Relaxed structures from a DFT study of these cases, among others:
- the reaction Sc(acac)* + F* + Hacac(g) → Sc(acac)2* + HF(g) at a top Sc atom (originally bonded to 5 F) on ScF3(100) at its fivefold site
- the reaction Sc(acac)2* + F* → Sc vacancy + ScF(acac)2(g) at a top Sc atom (originally bonded to 5 F) on ScF3(100) at its fivefold site
- the reaction Sc* + 3 F* → Sc vacancy + ScF3(g) at a top Sc atom (originally bonded to 5 F) on ScF3(100) at its fivefold site
- the reaction Sc* + 3 F* + 2 Hacac(g) → Sc vacancy + ScF(acac)2(g) + 2 HF(g) at a top Sc atom (originally bonded to 5 F) on ScF3(100) at its fivefold site
- the etch reaction ScF3(s) + 2 Hacac(g) → ScF(acac)2(g) + 2 HF(g) of bulk ScF3 (Pm-3m)
- the reaction Sc(acac)* + F* + Sn(acac)2(g) → Sc(acac)2* + SnF(acac)(g) at a top Sc atom (originally bonded to 5 F) on ScF3(100) at its fivefold site
- the reaction Sc* + 3 F* + 2 Sn(acac)2(g) → Sc vacancy + ScF(acac)2(g) + 2 SnF(acac)(g) at a top Sc atom (originally bonded to 5 F) on ScF3(100) at its fivefold site
- a top Sc atom (originally bonded to 5 F) carrying 1 acac (the surface has 1 F fewer) on ScF3(100) at its fivefold site

They can include metastable forms and reference structures, such as a clean host or a free molecule. Learned potentials proposed many of the starting structures, and made any amorphous part.

A slab (C10F88H14O4Sc30), relaxed in r2SCAN+rVV10 with the first 35 atoms held:
146
Lattice="12.7155 0 0 0 12.7155 0 0 0 32.5" pbc="T T F"
F 8.837 1.39 6.002
F 1.21 3.934 6.002
F 6.298 6.477 6
F 11.379 9.02 6.001
F 3.749 11.561 6.002
Sc 8.912 1.263 7.825
Sc 1.282 3.806 7.824
Sc 6.368 6.349 7.822
Sc 11.455 8.892 7.823
Sc 3.825 11.435 7.824
F 10.866 0.598 7.906
F 0.639 1.844 7.917
F 3.237 3.141 7.907
F 5.725 4.387 7.915
F 8.323 5.684 7.906
F 10.812 6.931 7.918
F 0.694 8.227 7.903
F 3.183 9.474 7.919
F 5.78 10.771 7.904
F 8.268 12.017 7.918
F 4.487 0.663 8.087
F 6.963 1.904 8.101
F 9.573 3.205 8.089
F 12.049 4.447 8.099
F 1.943 5.748 8.091
F 4.419 6.989 8.096
F 7.029 8.292 8.088
F 9.506 9.533 8.1
F 12.117 10.835 8.087
F 1.877 12.076 8.102
Sc 0.005 0.001 8.293
Sc 5.091 2.544 8.293
Sc 10.177 5.087 8.293
Sc 2.548 7.63 8.292
Sc 7.634 10.173 8.293
F 9.002 1.137 10.027
F 1.414 3.661 9.964
F 6.434 6.205 10.001
F 11.525 8.786 9.958
F 3.89 11.286 9.967
F 12.61 0.157 10.208
F 4.94 2.748 10.196
F 10.022 5.246 10.195
F 2.473 7.784 10.206
F 7.571 10.377 10.2
F 6.97 1.893 11.844
F 12.076 4.435 11.764
F 4.415 0.645 11.896
Sc 1.276 3.81 11.907
F 7.018 8.273 11.864
Sc 11.464 8.888 11.905
Sc 3.818 11.439 11.914
Sc 8.885 1.264 12.009
F 9.555 3.173 12.034
F 1.923 5.721 11.985
Sc 6.387 6.348 11.982
F 4.453 6.974 11.975
F 9.543 9.527 12
F 12.076 10.814 11.992
F 1.896 12.054 11.952
F 0.66 1.905 12.209
Sc 5.095 2.529 12.225
Sc 10.208 5.067 12.236
F 10.841 6.991 12.16
F 0.652 8.27 12.193
F 3.203 9.537 12.232
Sc 7.632 10.15 12.23
F 5.723 10.816 12.209
F 10.802 0.634 12.313
F 3.172 3.188 12.317
F 5.746 4.436 12.269
F 8.293 5.709 12.276
Sc 2.57 7.617 12.261
F 8.283 12.057 12.279
Sc -0.001 12.712 12.254
F 0.89 4.073 13.928
F 8.625 1.501 14.047
F 6.305 6.692 13.99
F 11.403 9.01 13.97
F 3.761 11.627 13.995
F 5.339 2.09 14.131
F 10.538 4.952 14.166
F 2.607 7.489 14.222
F 7.601 9.863 14.194
F 0.204 12.547 14.204
F 3.019 3.079 15.426
F 5.521 4.486 15.404
F 8.362 5.767 15.594
F 8.036 12.096 15.677
F 10.751 0.581 15.763
Sc 1.217 3.837 15.802
Sc 6.421 6.249 15.94
Sc 11.48 8.884 15.872
Sc 3.786 11.486 15.905
Sc 8.847 1.222 16.027
F 0.618 1.96 16.14
Sc 4.931 2.671 16.081
F 0.629 8.234 16.095
F 3.191 9.589 16.085
F 9.545 3.115 16.158
Sc 10.155 5.061 16.243
F 10.858 7.033 16.182
F 9.596 9.525 16.193
Sc 7.622 10.158 16.214
Sc 12.658 0.01 16.283
F 4.426 0.618 16.289
F 1.978 5.606 16.283
F 4.554 6.969 16.294
Sc 2.616 7.598 16.345
F 12.092 10.732 16.277
F 5.646 10.787 16.288
F 12.132 4.447 16.407
F 7.044 8.197 16.404
F 1.94 12.076 16.363
O 6.895 2.187 16.887
O 6.781 5.175 17.65
F 4.289 3.087 17.784
O 9.14 0.615 17.933
F 12.4 0.136 18.116
F 9.815 5.208 18.072
O 8.004 10.674 18.105
C 6.857 2.184 18.212
F 2.501 7.76 18.177
H 6.685 0.041 18.255
C 7.134 4.657 18.74
C 6.407 0.908 18.849
H 5.314 0.961 18.903
C 7.128 3.268 19.019
C 9.626 0.292 19.054
C 8.763 10.644 19.138
H 10.494 2.235 19.223
H 9.144 8.556 19.169
H 7.644 6.577 19.495
C 9.496 11.722 19.621
C 10.337 1.352 19.838
H 6.785 0.801 19.865
C 7.451 5.579 19.878
C 8.809 9.332 19.863
H 7.206 3.036 20.075
H 11.292 0.976 20.2
H 7.797 9.06 20.172
H 8.314 5.221 20.436
H 10.037 11.56 20.543
H 6.592 5.617 20.555
H 9.728 1.624 20.706
H 9.465 9.348 20.73

A slab (C10F88H14O4Sc30), relaxed in r2SCAN+rVV10 with the first 35 atoms held:
146
Lattice="12.7155 0 0 0 12.7155 0 0 0 32.5" pbc="T T F"
F 8.837 1.39 6.002
F 1.21 3.934 6.002
F 6.298 6.477 6
F 11.379 9.02 6.001
F 3.749 11.561 6.002
Sc 8.912 1.263 7.825
Sc 1.282 3.806 7.824
Sc 6.368 6.349 7.822
Sc 11.455 8.892 7.823
Sc 3.825 11.435 7.824
F 10.866 0.598 7.906
F 0.639 1.844 7.917
F 3.237 3.141 7.907
F 5.725 4.387 7.915
F 8.323 5.684 7.906
F 10.812 6.931 7.918
F 0.694 8.227 7.903
F 3.183 9.474 7.919
F 5.78 10.771 7.904
F 8.268 12.017 7.918
F 4.487 0.663 8.087
F 6.963 1.904 8.101
F 9.573 3.205 8.089
F 12.049 4.447 8.099
F 1.943 5.748 8.091
F 4.419 6.989 8.096
F 7.029 8.292 8.088
F 9.506 9.533 8.1
F 12.117 10.835 8.087
F 1.877 12.076 8.102
Sc 0.005 0.001 8.293
Sc 5.091 2.544 8.293
Sc 10.177 5.087 8.293
Sc 2.548 7.63 8.292
Sc 7.634 10.173 8.293
F 1.323 3.71 9.964
F 6.415 6.2 9.965
F 11.55 8.822 9.962
F 3.911 11.293 9.964
F 8.959 1.192 10.071
F 12.635 0.117 10.206
F 5.042 2.719 10.202
F 10.071 5.164 10.208
F 2.469 7.773 10.211
F 7.543 10.333 10.202
F 4.442 0.645 11.936
Sc 1.273 3.812 11.914
Sc 6.362 6.35 11.911
F 6.979 8.267 11.888
Sc 11.453 8.894 11.911
Sc 3.829 11.44 11.91
F 1.911 12.047 11.931
F 12.067 4.43 12.009
F 1.884 5.739 12.011
F 4.438 6.968 11.996
F 10.843 6.987 12.045
F 9.532 9.511 11.97
Sc 8.909 1.258 12.098
F 6.975 1.897 12.077
F 3.178 3.214 12.141
F 9.534 3.202 12.145
F 12.077 10.804 12.066
F 10.842 0.638 12.241
F 0.678 1.903 12.18
Sc 5.088 2.54 12.248
F 8.264 5.744 12.212
F 0.643 8.288 12.232
F 3.209 9.535 12.223
Sc 7.634 10.151 12.244
F 5.724 10.808 12.235
F 8.286 12.037 12.236
F 5.741 4.458 12.256
Sc 10.175 5.09 12.258
Sc 2.549 7.628 12.27
Sc 0.019 12.71 12.257
F 1.204 3.933 13.988
F 6.328 6.608 13.975
F 11.298 8.882 13.987
F 3.744 11.636 13.976
F 8.849 1.311 14.098
F 4.944 2.409 14.193
F 10.317 5.298 14.219
F 2.625 7.505 14.235
F 7.655 9.82 14.195
F 0.23 12.577 14.201
F 9.697 3.152 15.723
F 8.186 12.05 15.673
F 10.868 0.681 15.914
Sc 1.28 3.809 15.897
Sc 6.375 6.391 15.876
Sc 11.422 8.854 15.896
Sc 3.803 11.464 15.883
F 6.93 1.757 16.029
F 5.771 4.496 15.974
F 3.136 3.189 16.141
F 0.591 8.238 16.104
F 3.211 9.568 16.109
F 5.668 10.787 16.127
Sc 8.913 1.25 16.207
F 0.685 1.938 16.178
F 8.237 5.727 16.176
Sc 7.647 10.233 16.23
F 12.056 10.711 16.2
Sc 5.109 2.54 16.282
F 12.155 4.448 16.332
Sc 10.173 4.992 16.267
F 1.916 5.66 16.293
F 4.52 6.963 16.315
F 10.821 7.007 16.339
F 9.575 9.493 16.309
F 1.957 12.017 16.287
Sc 12.701 12.691 16.293
F 4.406 0.575 16.373
Sc 2.554 7.623 16.361
F 7.003 8.219 16.367
O 8.596 2.546 17.907
O 9.244 12.69 17.907
F 5.104 2.822 18.116
F 12.68 12.682 18.145
O 10.014 4.881 18.227
F 2.481 7.751 18.198
O 7.649 10.446 18.189
H 6.965 0.981 19.055
C 8.152 2.77 19.056
C 9.577 12.47 19.095
H 10.757 1.546 19.194
C 9.428 4.888 19.372
C 8.16 10.435 19.369
C 7.225 1.796 19.726
H 9.697 6.967 19.74
C 10.497 0.696 19.819
C 8.525 3.93 19.792
H 7.693 8.397 19.765
C 9.092 11.349 19.824
H 6.312 2.309 20.027
H 11.415 0.17 20.081
C 9.816 6.022 20.274
C 7.641 9.359 20.276
H 10.878 5.932 20.516
H 6.583 9.547 20.479
H 7.697 1.393 20.625
H 10.031 1.04 20.745
H 8.094 4.048 20.777
H 9.444 11.236 20.84
H 9.237 6.042 21.194
H 8.181 9.31 21.219

A slab (C10F88H14O4Sc30), relaxed in r2SCAN+rVV10 with the first 35 atoms held:
146
Lattice="12.7155 0 0 0 12.7155 0 0 0 32.5" pbc="T T F"
F 8.837 1.39 6.002
F 1.21 3.934 6.002
F 6.298 6.477 6
F 11.379 9.02 6.001
F 3.749 11.561 6.002
Sc 8.912 1.263 7.825
Sc 1.282 3.806 7.824
Sc 6.368 6.349 7.822
Sc 11.455 8.892 7.823
Sc 3.825 11.435 7.824
F 10.866 0.598 7.906
F 0.639 1.844 7.917
F 3.237 3.141 7.907
F 5.725 4.387 7.915
F 8.323 5.684 7.906
F 10.812 6.931 7.918
F 0.694 8.227 7.903
F 3.183 9.474 7.919
F 5.78 10.771 7.904
F 8.268 12.017 7.918
F 4.487 0.663 8.087
F 6.963 1.904 8.101
F 9.573 3.205 8.089
F 12.049 4.447 8.099
F 1.943 5.748 8.091
F 4.419 6.989 8.096
F 7.029 8.292 8.088
F 9.506 9.533 8.1
F 12.117 10.835 8.087
F 1.877 12.076 8.102
Sc 0.005 0.001 8.293
Sc 5.091 2.544 8.293
Sc 10.177 5.087 8.293
Sc 2.548 7.63 8.292
Sc 7.634 10.173 8.293
F 8.863 1.181 10.035
F 1.249 3.712 10
F 6.341 6.232 9.968
F 11.492 8.756 9.968
F 3.799 11.324 9.963
F 0.082 0.13 10.205
F 5.153 2.685 10.205
F 10.188 5.207 10.208
F 2.507 7.782 10.214
F 7.666 10.332 10.199
F 4.504 0.614 11.928
Sc 6.354 6.344 11.919
F 7.05 8.242 11.928
Sc 11.452 8.894 11.916
F 12.171 10.774 11.895
Sc 3.821 11.43 11.911
F 10.797 0.558 11.961
Sc 8.912 1.259 12.025
F 3.166 3.111 12.004
F 9.576 3.171 12.03
Sc 1.271 3.806 11.984
F 1.945 5.726 11.958
F 8.233 5.668 12.018
F 9.555 9.582 12.047
F 5.717 10.713 11.992
F 4.465 7.04 12.094
F 7.006 1.937 12.227
F 12.077 4.487 12.18
F 10.764 7.019 12.21
F 0.611 8.209 12.211
F 3.122 9.557 12.226
Sc 7.628 10.156 12.23
F 1.935 12.117 12.221
Sc 12.699 12.702 12.245
F 0.579 1.91 12.271
Sc 5.073 2.531 12.251
F 5.672 4.469 12.266
Sc 10.154 5.085 12.261
Sc 2.538 7.617 12.28
F 8.203 12.082 12.304
F 4.167 11.484 13.939
F 1.485 3.983 13.993
F 6.472 6.522 14.005
F 11.41 9.085 13.995
F 9.191 1.341 14.077
F 4.849 2.414 14.195
F 9.857 5.151 14.196
F 7.568 9.893 14.203
F 12.269 12.454 14.153
F 2.584 7.54 14.253
F 0.83 1.761 15.412
F 1.931 11.835 15.447
F 12.039 4.491 15.644
F 8.502 11.98 15.694
F 6.962 1.807 15.823
Sc 3.82 11.391 15.816
Sc 6.396 6.359 15.914
Sc 11.471 8.925 15.9
Sc 1.181 3.705 15.951
F 5.753 4.469 16.044
Sc 8.874 1.242 16.067
F 10.814 7.062 16.13
Sc 0.18 12.702 16.119
F 9.477 3.154 16.215
F 0.606 8.275 16.191
F 3.252 9.529 16.224
Sc 7.677 10.209 16.226
F 5.726 10.813 16.17
F 4.323 0.523 16.336
Sc 5.049 2.502 16.276
F 3.113 3.155 16.313
Sc 10.2 5.067 16.267
F 1.838 5.622 16.305
F 4.53 6.936 16.279
F 12.073 10.766 16.347
F 8.218 5.755 16.402
Sc 2.54 7.535 16.383
F 6.999 8.242 16.392
F 9.592 9.489 16.366
O 11.066 0.815 16.926
O 0.268 3.093 17.676
F 0.984 12.657 17.805
O 8.314 0.887 17.975
F 5.362 2.533 18.106
F 10.512 5.012 18.103
O 7.641 10.803 18.126
F 2.55 7.655 18.225
C 11.099 0.793 18.25
H 9.958 11.686 18.301
C 12.374 2.931 18.765
C 10.697 12.22 18.894
H 11.605 11.61 18.953
C 7.782 0.901 19.124
C 11.533 1.827 19.054
H 5.502 9.762 19.245
C 7.055 11.208 19.191
H 0.142 4.881 19.447
H 6.977 2.787 19.549
H 8.743 2.731 19.622
C 7.143 12.5 19.701
C 7.832 2.189 19.88
C 12.676 3.895 19.869
C 6.258 10.171 19.921
H 10.329 12.367 19.909
H 11.324 1.699 20.109
H 6.913 9.34 20.194
H 0.873 3.567 20.375
H 11.869 3.944 20.597
H 6.656 12.675 20.65
H 5.771 10.561 20.812
H 7.758 2.04 20.956

A molecule (C10FH14O4Sc), relaxed in r2SCAN+rVV10:
30
C10FH14O4Sc
Sc 0.083 -0.675 -0.854
F 0.229 -1.817 -2.3
O 0.23 -1.805 0.881
C -0.625 -2.259 1.706
C -0.085 -3.146 2.787
C -1.995 -1.979 1.646
C -2.57 -1.178 0.654
C -4.051 -0.946 0.639
O -1.91 -0.614 -0.277
H -0.852 -3.47 3.486
H 0.703 -2.616 3.323
H 0.381 -4.02 2.326
H -2.641 -2.411 2.396
H -4.244 0.128 0.642
H -4.557 -1.413 1.481
H -4.46 -1.338 -0.294
O -0.163 1.254 -1.578
C 0.629 2.237 -1.738
C 0.055 3.436 -2.431
C 1.962 2.243 -1.313
C 2.57 1.154 -0.68
C 4.011 1.228 -0.273
O 1.974 0.061 -0.417
H -0.264 3.144 -3.434
H 0.761 4.26 -2.5
H -0.841 3.761 -1.899
H 2.554 3.13 -1.491
H 4.457 2.197 -0.482
H 4.567 0.449 -0.8
H 4.092 1.006 0.792
